Relaxed structures from a DFT study of interstitial As in Si (Fd-3m)

They can include metastable forms and reference structures, such as a clean host or a free molecule. Learned potentials proposed many of the starting structures, and made any amorphous part.

A periodic cell (AsSi256, charge +1), relaxed in HSE06:
257
Lattice="-10.8781 10.8781 10.8781 10.8781 -10.8781 10.8781 10.8781 10.8781 -10.8781" pbc="T T T"
Si 9.514 9.523 -9.512
Si 10.877 8.16 -8.16
Si 8.169 10.863 -8.12
Si 9.52 6.8 -6.798
Si 6.8 9.507 -6.773
Si 5.441 5.431 -5.431
Si 8.164 8.149 -5.426
Si 5.438 10.871 -5.422
Si 6.8 6.791 -4.073
Si 12.257 6.785 -4.084
Si 4.073 9.51 -4.071
Si 9.529 9.51 -4.074
Si 6.801 12.234 -4.071
Si 4.075 14.96 -4.071
Si 5.439 2.729 -2.723
Si 10.87 2.718 -2.717
Si 8.162 5.432 -2.719
Si 13.617 5.42 -2.697
Si 10.894 8.146 -2.722
Si 5.439 8.152 -2.718
Si 8.166 10.871 -2.719
Si 5.439 13.598 -2.718
Si 16.343 2.749 -1.844
Si 4.076 1.376 -1.37
Si 9.516 1.36 -1.352
Si 1.359 4.082 -1.354
Si 6.801 4.073 -1.362
Si 12.238 4.062 -1.352
Si 4.077 6.792 -1.364
Si 9.529 6.788 -1.368
Si 6.803 9.512 -1.365
Si 4.077 12.236 -1.364
Si 14.813 1.216 -1.162
Si 5.441 0.025 -0.021
Si 10.878 0.004 0.006
Si 2.718 2.722 0.003
Si 8.159 2.721 0.006
Si 0.002 5.444 0.003
Si 5.437 5.426 -0.012
Si 10.884 5.435 0.006
Si 8.166 8.146 -0.015
Si 2.716 8.153 -0.01
Si 5.441 10.875 -0.011
Si 2.716 13.6 -0.011
Si 16.337 -0.056 0.097
Si 13.541 2.74 0.098
Si 6.805 6.777 1.334
Si 4.079 9.511 1.339
Si 9.527 9.504 1.338
Si 1.352 12.238 1.339
Si 6.804 12.235 1.342
Si 4.076 14.963 1.342
Si 1.345 17.686 1.338
Si 9.519 -1.361 1.363
Si 14.947 -1.399 1.418
Si 12.198 1.349 1.418
Si 1.36 1.365 1.365
Si 6.798 1.361 1.362
Si 17.684 1.353 1.425
Si -1.281 4.102 1.449
Si 4.08 4.078 1.361
Si 9.519 4.078 1.366
Si 14.95 4.087 1.425
Si 1.362 6.801 1.361
Si 12.242 6.795 1.366
Si -1.358 9.522 1.361
Si 10.875 -2.722 2.725
Si 2.721 0.003 2.717
Si 8.159 0.001 2.722
Si 13.592 -0.006 2.749
Si 5.439 2.72 2.721
Si 2.722 5.438 2.72
Si 8.158 5.44 2.72
Si 5.437 8.128 2.675
Si 0 8.159 2.72
Si 10.879 8.158 2.718
Si -2.721 10.881 2.72
Si 2.71 10.869 2.687
Si 8.17 10.866 2.685
Si -0.031 13.597 2.675
Si 5.444 13.603 2.692
Si -2.719 16.317 2.72
Si 2.707 16.329 2.685
Si 16.324 -2.743 2.755
Si 0.047 2.716 2.777
Si 10.854 2.727 2.755
Si 16.318 2.721 2.762
Si 13.582 5.45 2.758
Si -2.708 5.451 2.754
Si 6.809 9.47 4.013
Si 4.072 12.231 4.028
Si 1.312 14.968 4.014
Si 14.953 -4.093 4.098
Si 1.352 -1.351 4.078
Si 6.798 -1.362 4.076
Si 12.229 -1.368 4.095
Si -1.352 1.363 4.102
Si 4.081 1.36 4.08
Si 9.504 1.356 4.098
Si 14.952 1.355 4.105
Si -4.072 4.087 4.104
Si 1.392 4.086 4.115
Si 6.799 4.08 4.079
Si 12.226 4.081 4.106
Si -1.349 6.81 4.102
Si 4.085 6.799 4.071
Si 9.519 6.8 4.08
Si 1.362 9.521 4.071
Si -4.073 9.551 4.115
Si -1.36 12.244 4.071
Si -4.079 14.958 4.079
Si 5.394 10.786 5.331
Si 2.627 13.554 5.332
Si 2.717 -2.707 5.43
Si 8.147 -2.734 5.442
Si 13.591 -2.729 5.449
Si 5.441 -0.002 5.435
Si 10.869 -0.006 5.449
Si 8.15 2.722 5.447
Si 5.44 5.441 5.435
Si 2.713 8.152 5.429
Si 8.154 8.162 5.434
Si -0.007 10.872 5.429
Si -2.718 13.599 5.435
Si 0.003 16.313 5.434
Si 0.004 0.001 5.45
Si -2.716 2.719 5.455
Si 2.74 2.717 5.458
Si 13.59 2.719 5.456
Si -5.44 5.443 5.455
Si 0.007 5.44 5.453
Si 10.868 5.445 5.453
Si -2.719 8.166 5.453
Si -5.442 10.9 5.458
Si 6.922 12.053 6.515
Si 3.895 15.08 6.517
Si 14.954 -6.8 6.798
Si 6.766 -4.094 6.794
Si 12.225 -4.089 6.802
Si 4.08 -1.359 6.795
Si 9.508 -1.372 6.802
Si 1.368 1.359 6.805
Si 6.797 1.357 6.798
Si 12.23 1.354 6.807
Si -1.355 4.081 6.808
Si 4.093 4.082 6.806
Si 9.51 4.081 6.805
Si -4.078 6.804 6.808
Si 1.365 6.801 6.804
Si 6.798 6.8 6.794
Si 12.229 6.809 6.804
Si -6.8 9.527 6.805
Si -1.358 9.524 6.804
Si 4.083 9.497 6.79
Si 9.505 9.538 6.793
Si 1.338 12.242 6.79
Si -4.077 12.252 6.806
Si -1.359 14.958 6.794
As 6.024 14.181 6.953
Si 2.709 10.868 8.122
Si 10.883 -8.155 8.158
Si 8.115 -5.482 8.165
Si 13.593 -5.442 8.156
Si 5.442 -2.714 8.158
Si 10.868 -2.729 8.162
Si 2.727 -0.002 8.159
Si 8.155 -0.004 8.156
Si 13.592 -0.005 8.162
Si 0.007 2.719 8.161
Si 5.448 2.719 8.156
Si 10.871 2.72 8.16
Si -2.716 5.443 8.161
Si 2.727 5.441 8.159
Si 8.151 5.443 8.159
Si 13.59 5.446 8.159
Si -5.44 8.166 8.161
Si 0.005 8.164 8.158
Si 5.438 8.151 8.161
Si 10.865 8.175 8.156
Si -8.162 10.886 8.159
Si -2.718 10.886 8.159
Si 8.139 10.898 8.18
Si 9.516 -9.492 9.53
Si 4.106 -4.08 9.531
Si 9.502 -4.095 9.51
Si 1.372 -1.369 9.515
Si 6.801 -1.36 9.524
Si 12.23 -1.367 9.514
Si -1.352 1.355 9.514
Si 4.095 1.357 9.508
Si 9.511 1.358 9.514
Si -4.078 4.081 9.514
Si 1.369 4.081 9.514
Si 6.793 4.082 9.516
Si 12.231 4.084 9.513
Si -6.804 6.807 9.514
Si -1.354 6.805 9.514
Si 4.079 6.797 9.526
Si 9.507 6.81 9.511
Si -4.078 9.528 9.514
Si 1.363 9.522 9.523
Si 6.781 9.518 9.526
Si 6.958 -6.638 9.894
Si 10.87 -10.872 10.884
Si 2.725 -2.727 10.884
Si 8.163 -2.717 10.881
Si 0.011 -0.006 10.867
Si 5.441 -0.001 10.881
Si 10.872 -0.003 10.868
Si -2.714 2.719 10.866
Si 2.744 2.722 10.857
Si 8.145 2.718 10.866
Si -5.44 5.445 10.866
Si 0.009 5.445 10.867
Si 5.44 5.439 10.884
Si 10.865 5.446 10.863
Si -8.166 8.17 10.867
Si -2.714 8.168 10.867
Si 2.723 8.159 10.885
Si 8.154 8.165 10.884
Si 8.262 -8.182 11.04
Si 5.415 -5.334 11.041
Si 4.084 -1.359 12.244
Si 1.395 1.355 12.2
Si 6.797 1.361 12.239
Si -1.35 4.082 12.215
Si 4.08 4.079 12.24
Si 9.496 4.086 12.212
Si -4.077 6.81 12.215
Si 1.358 6.799 12.241
Si 6.797 6.8 12.244
Si -6.804 9.554 12.2
Si 6.821 -3.999 12.328
Si 0.054 2.729 13.533
Si -5.43 8.213 13.533
Si 2.722 0.002 13.596
Si 5.439 2.72 13.599
Si -2.711 5.448 13.566
Si 2.72 5.44 13.601
Si 5.435 -2.671 13.655
Si -1.264 1.328 14.85
Si -4.072 4.087 14.917
Si -6.83 6.895 14.85
Si 4.083 -4.071 14.98
Si 1.368 -1.367 14.956
Si 4.079 1.362 14.958
Si 1.357 4.079 14.954
Si -1.367 6.792 14.956
Si -2.602 2.684 16.175
Si -5.475 5.556 16.176
Si 2.72 -2.715 16.329
Si 0.012 -0.002 16.308
Si 2.717 2.722 16.314
Si -0.015 5.428 16.321
Si 1.36 1.361 17.673
Si -1.375 4.047 17.672
Si 1.35 -1.347 20.393

A periodic cell (AsSi256, net moment 1 μB), relaxed in HSE06:
257
Lattice="-10.8781 10.8781 10.8781 10.8781 -10.8781 10.8781 10.8781 10.8781 -10.8781" pbc="T T T"
Si 10.882 8.157 -8.155
Si 8.163 10.862 -8.162
Si 9.511 12.233 -6.798
Si 8.164 8.155 -5.446
Si 10.874 10.878 -5.437
Si 8.149 13.591 -5.437
Si 4.079 4.081 -4.08
Si 9.517 4.079 -4.081
Si 14.959 4.077 -4.078
Si 6.797 6.799 -4.087
Si 12.239 6.803 -4.082
Si 9.516 9.517 -4.08
Si 6.786 12.229 -4.087
Si 4.085 15.033 -3.994
Si 5.437 2.721 -2.721
Si 8.156 5.441 -2.724
Si 13.597 5.446 -2.725
Si 5.433 8.163 -2.732
Si 10.876 8.16 -2.721
Si 2.717 10.88 -2.717
Si 8.154 10.881 -2.723
Si 5.443 13.6 -2.713
Si 2.715 16.368 -2.666
Si 4.078 1.362 -1.359
Si 6.795 4.082 -1.364
Si 12.233 4.091 -1.372
Si 17.675 4.076 -1.356
Si 4.077 6.802 -1.368
Si 9.515 6.802 -1.364
Si 14.953 6.801 -1.359
Si 1.359 9.514 -1.36
Si 6.795 9.519 -1.368
Si 12.234 9.518 -1.359
Si 4.082 12.238 -1.36
Si 9.515 12.238 -1.361
Si 1.366 14.963 -1.344
Si 0.001 0.001 -0.003
Si 5.437 0.003 0.002
Si 2.716 2.721 -0.001
Si 8.152 2.726 -0.001
Si 13.611 2.744 -0.023
Si 19.022 2.711 0.011
Si -0.006 5.433 0.004
Si 5.434 5.443 -0.005
Si 10.871 5.445 -0.001
Si 2.719 8.156 -0.001
Si 8.154 8.163 -0.005
Si 13.593 8.16 0.002
Si 0.003 10.87 0.004
Si 5.441 10.878 -0.002
Si 2.727 13.593 0.004
Si 0.011 16.313 0.01
Si 12.108 1.489 1.261
Si 9.501 -1.351 1.358
Si 4.081 -1.349 1.372
Si 17.663 1.343 1.377
Si 1.357 1.361 1.359
Si 6.794 1.365 1.359
Si 4.075 4.082 1.356
Si 9.462 4.135 1.359
Si 14.948 4.096 1.358
Si 1.356 6.796 1.359
Si 6.778 6.819 1.354
Si 12.231 6.802 1.359
Si -1.36 9.514 1.362
Si 4.081 9.516 1.356
Si 9.515 9.521 1.356
Si 1.385 12.212 1.358
Si 6.801 12.24 1.359
Si -1.297 14.894 1.359
Si 4.083 14.957 1.362
Si 1.365 17.679 1.367
Si -1.351 20.388 1.353
Si 5.439 -2.719 2.722
Si 10.879 -2.683 2.716
Si 2.716 0.004 2.721
Si 8.149 0.008 2.725
Si -0.007 2.715 2.72
Si 5.433 2.723 2.717
Si 16.28 2.718 2.717
Si 10.806 2.791 2.714
Si 2.715 5.437 2.718
Si 13.589 5.448 2.725
Si 8.122 5.475 2.724
Si -0.003 8.152 2.721
Si 5.431 8.166 2.72
Si 10.874 8.164 2.717
Si -2.719 10.873 2.722
Si 2.733 10.864 2.723
Si 8.16 10.882 2.718
Si 0.042 13.555 2.725
Si 5.445 13.6 2.721
Si -2.622 16.219 2.733
Si 2.724 16.316 2.722
As 14.628 -1.035 3.066
Si 13.029 0.57 3.136
Si 17.677 -1.392 4.044
Si 4.08 -4.079 4.082
Si 9.53 -4.061 4.085
Si 1.358 -1.356 4.081
Si 6.797 -1.362 4.083
Si 4.078 1.356 4.074
Si 9.499 1.374 4.086
Si 1.355 4.076 4.076
Si 6.787 4.086 4.077
Si 12.223 4.098 4.086
Si 17.658 4.067 4.085
Si -1.366 6.793 4.08
Si 4.075 6.798 4.077
Si 9.511 6.81 4.077
Si -4.08 9.517 4.081
Si 1.36 9.512 4.079
Si 6.799 9.522 4.077
Si -1.354 12.228 4.081
Si 4.085 12.237 4.079
Si -4.069 14.943 4.081
Si 1.368 14.951 4.081
Si -1.346 17.666 4.081
Si 12.072 -1.31 4.215
Si 14.906 1.526 4.216
Si 5.438 -5.44 5.441
Si 10.884 -5.431 5.441
Si 2.719 -2.717 5.437
Si 13.601 -2.699 5.403
Si 5.435 -0.004 5.436
Si 16.295 -0.004 5.402
Si 2.714 2.706 5.426
Si 8.143 2.729 5.442
Si -0.004 5.435 5.438
Si 5.432 5.438 5.436
Si 10.868 5.454 5.442
Si -2.719 8.159 5.441
Si 2.718 8.154 5.439
Si 8.159 8.165 5.436
Si 0.002 10.871 5.44
Si 5.443 10.879 5.438
Si -2.715 13.588 5.442
Si 2.726 13.595 5.44
Si 0.009 16.312 5.441
Si 8.153 -2.716 5.45
Si -5.443 5.444 5.45
Si 10.755 0.032 5.564
Si 13.566 2.843 5.565
Si 9.52 -6.794 6.796
Si 6.794 -4.082 6.803
Si 12.246 -4.068 6.792
Si 4.076 -1.36 6.799
Si 14.95 -1.353 6.786
Si 1.355 1.36 6.8
Si 6.793 1.35 6.798
Si 12.219 1.378 6.835
Si -1.365 4.077 6.796
Si 4.079 4.053 6.776
Si 9.518 4.079 6.799
Si -4.077 6.803 6.803
Si 1.36 6.791 6.796
Si 6.804 6.793 6.789
Si 12.246 6.804 6.798
Si -6.799 9.521 6.799
Si -1.359 9.516 6.801
Si 4.084 9.512 6.792
Si 9.544 9.518 6.776
Si -4.084 12.236 6.796
Si 1.359 12.238 6.795
Si 6.805 12.236 6.796
Si 9.443 -1.366 6.883
Si 5.435 2.703 8.148
Si 2.719 5.398 8.123
Si 5.448 8.149 8.145
Si 10.894 8.162 8.148
Si 2.722 10.875 8.146
Si 8.199 10.877 8.124
Si 10.875 -8.155 8.161
Si 8.158 -5.441 8.161
Si 13.594 -5.436 8.155
Si 5.434 -2.719 8.161
Si 10.875 -2.724 8.165
Si 2.715 -0.002 8.158
Si 8.108 0.003 8.212
Si -0.005 2.721 8.16
Si 10.865 2.732 8.186
Si -2.718 5.439 8.161
Si 8.161 5.435 8.156
Si -5.441 8.163 8.161
Si 0.002 8.155 8.158
Si -8.158 10.882 8.158
Si -2.727 10.878 8.153
Si -0.001 13.598 8.155
Si 5.442 13.595 8.158
Si 9.516 -9.517 9.521
Si 12.237 -6.796 9.517
Si 9.516 -4.084 9.524
Si 4.074 1.355 9.519
Si 9.512 1.353 9.534
Si 6.809 4.05 9.5
Si -4.076 4.08 9.524
Si 1.357 4.081 9.521
Si 4.095 6.735 9.461
Si -1.358 6.8 9.522
Si 9.547 6.787 9.5
Si -9.515 9.523 9.519
Si -4.082 9.522 9.519
Si 1.369 9.519 9.508
Si 6.861 9.502 9.462
Si -1.373 12.242 9.506
Si 4.078 12.228 9.508
Si 6.765 -1.365 9.552
Si -6.795 6.832 9.553
Si 2.715 8.073 10.789
Si 5.522 10.881 10.791
Si 5.437 -5.435 10.875
Si 8.155 -2.723 10.884
Si -0.002 0.003 10.877
Si 5.418 0 10.899
Si -2.714 2.725 10.882
Si 2.717 2.717 10.875
Si 8.162 2.707 10.888
Si -5.436 5.442 10.884
Si 5.459 5.4 10.855
Si 0.007 5.453 10.889
Si 8.197 8.138 10.855
Si -8.159 8.179 10.899
Si -2.725 8.159 10.875
Si -0.025 10.864 10.855
Si 4.438 9.157 11.892
Si 9.509 -6.805 12.242
Si 6.796 -4.082 12.242
Si 4.067 -1.362 12.25
Si 1.358 1.361 12.237
Si 6.796 1.354 12.245
Si -1.355 4.087 12.242
Si 4.087 4.07 12.231
Si 6.969 6.628 12.178
Si -4.077 6.8 12.242
Si 1.376 6.812 12.255
Si 5.651 7.945 13.513
Si 8.146 -5.449 13.604
Si 5.438 -2.721 13.6
Si 2.715 0.003 13.599
Si 0.004 2.725 13.598
Si 5.44 2.715 13.601
Si 2.735 5.433 13.595
Si -2.711 5.451 13.604
Si 4.111 6.798 14.922
Si 4.081 -4.078 14.961
Si 1.363 -1.359 14.952
Si -1.357 1.364 14.955
Si 4.075 1.361 14.959
Si -4.074 4.085 14.958
Si 1.364 4.086 14.958
Si 2.723 -2.716 16.315
Si 0.013 0.005 16.304
Si 5.436 0 16.315
Si -2.717 2.723 16.316
Si 2.719 2.723 16.319
Si 5.442 5.432 16.311
Si 1.359 1.363 17.678

A periodic cell (AsSi256, net moment 1 μB), relaxed in HSE06:
257
Lattice="-10.8781 10.8781 10.8781 10.8781 -10.8781 10.8781 10.8781 10.8781 -10.8781" pbc="T T T"
Si 10.87 10.878 -10.87
Si 10.872 8.154 -8.157
Si 12.231 9.517 -6.8
Si 9.507 12.242 -6.799
Si 8.134 8.166 -5.456
Si 10.875 5.443 -5.439
Si 10.867 10.877 -5.446
Si 8.146 13.598 -5.437
Si 9.516 4.082 -4.079
Si 14.956 4.087 -4.077
Si 6.788 6.797 -4.089
Si 12.232 6.818 -4.094
Si 9.498 9.523 -4.093
Si 6.766 12.228 -4.101
Si 4.1 15.084 -3.965
Si 10.881 2.728 -2.718
Si 16.311 2.722 -2.714
Si 2.724 5.372 -2.663
Si 8.153 5.445 -2.725
Si 13.598 5.473 -2.741
Si 5.422 8.161 -2.737
Si 10.866 8.173 -2.734
Si 2.72 10.88 -2.72
Si 8.138 10.885 -2.734
Si 5.441 13.609 -2.715
Si 2.713 16.399 -2.647
Si 9.525 1.366 -1.352
Si 14.943 1.362 -1.36
Si 6.797 4.083 -1.363
Si 12.232 4.129 -1.391
Si 17.669 4.085 -1.356
Si 4.076 6.794 -1.363
Si 9.509 6.817 -1.373
Si 6.785 9.52 -1.374
Si 4.079 12.244 -1.364
Si 9.506 12.233 -1.37
Si 1.364 14.964 -1.359
Si 4.08 1.355 -1.35
Si 20.381 1.356 -1.346
Si 1.352 4.038 -1.321
Si 5.443 0.002 0.009
Si 16.3 0.003 0.006
Si 2.719 2.695 0.027
Si 8.159 2.734 0.003
Si 19.016 2.719 0.011
Si 13.612 2.795 -0.05
Si 5.437 5.443 0
Si 10.869 5.47 -0.011
Si 2.717 8.154 -0.004
Si 8.146 8.17 -0.009
Si 0.006 10.877 -0.005
Si 5.432 10.877 -0.006
Si 10.871 10.881 -0.008
Si 2.721 13.6 -0.002
Si 8.153 13.59 -0.001
Si 0.002 16.314 0.002
Si 12.116 1.553 1.236
Si 9.459 4.167 1.349
Si 9.508 -1.364 1.362
Si 4.084 -1.345 1.381
Si 1.353 1.348 1.377
Si 6.802 1.368 1.359
Si 17.657 1.359 1.383
Si 4.078 4.08 1.361
Si 14.955 4.128 1.351
Si 1.358 6.797 1.358
Si 6.773 6.828 1.355
Si 12.233 6.819 1.355
Si -1.354 9.522 1.357
Si 4.071 9.521 1.355
Si 9.509 9.525 1.353
Si 1.373 12.227 1.356
Si 6.79 12.233 1.357
Si -1.323 14.916 1.355
Si 4.077 14.959 1.361
Si 1.358 17.678 1.364
Si 5.444 -2.721 2.723
Si 2.717 0 2.733
Si 8.159 0.005 2.719
Si 19.031 -0.005 2.721
Si -0.009 2.721 2.721
Si 5.441 2.724 2.72
Si 10.808 2.83 2.696
Si 16.367 2.828 2.704
Si 2.717 5.438 2.719
Si -2.696 5.479 2.722
Si 8.119 5.492 2.725
Si 13.592 5.469 2.723
Si 0.012 8.17 2.717
Si 5.422 8.173 2.72
Si 10.871 8.172 2.716
Si -2.714 10.878 2.718
Si 2.723 10.875 2.72
Si 8.151 10.879 2.718
Si 0.025 13.574 2.721
Si 5.427 13.587 2.718
Si -2.663 16.247 2.727
Si 2.72 16.319 2.721
Si 13.2 0.913 3.13
As 14.213 -1.115 3.213
Si 17.644 -1.367 4.041
Si 9.538 1.376 4.044
Si 4.08 -4.079 4.08
Si 6.807 -1.363 4.078
Si 4.083 1.358 4.074
Si -4.041 4.138 4.092
Si 1.356 4.078 4.077
Si 6.804 4.083 4.076
Si 12.232 4.119 4.086
Si -1.341 6.823 4.083
Si 4.078 6.796 4.078
Si 9.508 6.823 4.081
Si -4.077 9.525 4.079
Si 1.368 9.521 4.081
Si 6.789 9.524 4.08
Si -1.351 12.231 4.08
Si 4.071 12.236 4.082
Si 9.512 12.233 4.081
Si -4.07 14.933 4.082
Si 6.78 14.935 4.084
Si 1.359 14.96 4.08
Si -1.367 17.674 4.079
Si 12.13 -1.645 4.168
Si 15.042 1.711 4.248
Si 5.442 -5.437 5.44
Si 2.72 -2.712 5.431
Si 8.174 -2.716 5.437
Si 5.446 -0.001 5.431
Si 10.953 0.029 5.368
Si 16.251 0.01 5.383
Si 2.715 2.706 5.424
Si 8.174 2.717 5.426
Si -0.003 5.438 5.437
Si 5.439 5.434 5.436
Si 10.87 5.469 5.442
Si -2.713 8.173 5.441
Si 2.718 8.152 5.44
Si 8.15 8.171 5.443
Si -5.437 10.88 5.442
Si 0.007 10.878 5.442
Si 5.431 10.878 5.443
Si 10.873 10.878 5.442
Si -2.711 13.585 5.445
Si 2.72 13.605 5.441
Si 8.147 13.584 5.445
Si -5.435 16.286 5.441
Si 13.573 -2.866 5.544
Si -5.432 5.473 5.454
Si 13.603 2.912 5.583
Si 6.806 -4.074 6.796
Si 4.082 -1.355 6.79
Si 14.923 -1.368 6.778
Si 9.564 -1.346 6.763
Si 1.354 1.353 6.789
Si 6.816 1.351 6.784
Si 12.274 1.385 6.789
Si 4.085 4.049 6.772
Si -1.366 4.077 6.796
Si 9.525 4.082 6.791
Si -4.069 6.822 6.807
Si 1.361 6.789 6.797
Si 6.8 6.796 6.796
Si 12.239 6.82 6.806
Si -6.799 9.526 6.804
Si -1.354 9.525 6.802
Si 4.077 9.511 6.799
Si 9.511 9.524 6.806
Si -4.074 12.232 6.806
Si 1.36 12.245 6.799
Si 6.788 12.231 6.808
Si -6.798 14.936 6.809
Si 12.219 -4.181 6.893
Si 5.446 -2.709 8.148
Si 2.718 0 8.15
Si 8.186 -0.007 8.136
Si -0.009 2.708 8.148
Si 5.449 2.701 8.141
Si 10.887 2.721 8.149
Si 2.717 5.388 8.121
Si 10.868 -8.171 8.171
Si 8.157 -5.441 8.16
Si 10.877 -2.726 8.161
Si -2.721 5.44 8.158
Si 8.162 5.434 8.153
Si 5.435 8.148 8.156
Si -5.437 8.173 8.168
Si -0.004 8.151 8.154
Si 10.878 8.169 8.161
Si -8.16 10.88 8.166
Si -2.712 10.882 8.167
Si 2.718 10.878 8.153
Si 8.148 10.873 8.169
Si -5.436 13.587 8.166
Si 4.08 -4.057 9.507
Si 9.513 -4.078 9.521
Si 1.352 -1.354 9.509
Si 6.815 -1.355 9.503
Si 12.238 -1.363 9.513
Si 4.084 1.353 9.508
Si 9.53 1.356 9.507
Si -4.078 4.081 9.524
Si 1.357 4.055 9.505
Si 6.808 4.056 9.501
Si 4.088 6.725 9.461
Si -1.357 6.791 9.52
Si 9.527 6.795 9.509
Si -9.522 9.525 9.528
Si -4.075 9.524 9.525
Si 1.361 9.513 9.504
Si 6.79 9.508 9.528
Si -6.793 6.851 9.568
Si 2.681 8.043 10.776
Si 5.441 -5.41 10.867
Si 10.872 -5.444 10.881
Si 2.717 -2.706 10.87
Si 8.161 -2.713 10.877
Si 5.448 -0.002 10.866
Si 2.722 2.707 10.871
Si 8.169 2.706 10.87
Si -5.439 5.444 10.884
Si -0.008 5.406 10.866
Si 5.451 5.402 10.862
Si 8.168 8.143 10.873
Si -8.162 8.19 10.911
Si -2.72 8.152 10.876
Si 0.001 10.861 10.88
Si 4.216 9.219 12.031
Si 9.507 -6.796 12.243
Si 6.802 -4.063 12.239
Si 4.082 -1.353 12.23
Si 1.357 1.355 12.233
Si 6.805 1.354 12.232
Si -1.366 4.06 12.239
Si 4.084 4.061 12.232
Si 1.356 6.747 12.224
Si 6.896 6.684 12.209
Si -4.076 6.793 12.246
Si 9.513 9.512 12.238
Si 5.551 8.01 13.549
Si 5.439 -2.708 13.597
Si 2.72 0.001 13.594
Si -0.002 2.71 13.599
Si 5.444 2.707 13.595
Si -2.742 5.402 13.6
Si 2.726 5.413 13.6
Si -0.072 8.061 13.553
Si 4.082 -4.061 14.963
Si 1.357 -1.354 14.956
Si 4.079 1.355 14.958
Si 1.357 4.065 14.962
Si -1.394 6.745 14.966
Si 4.09 6.764 14.958
Si 2.719 -2.706 16.32
Si 2.717 2.708 16.323
Si -0.007 5.411 16.331
Si 1.353 1.355 17.685
Si -1.372 4.061 17.684
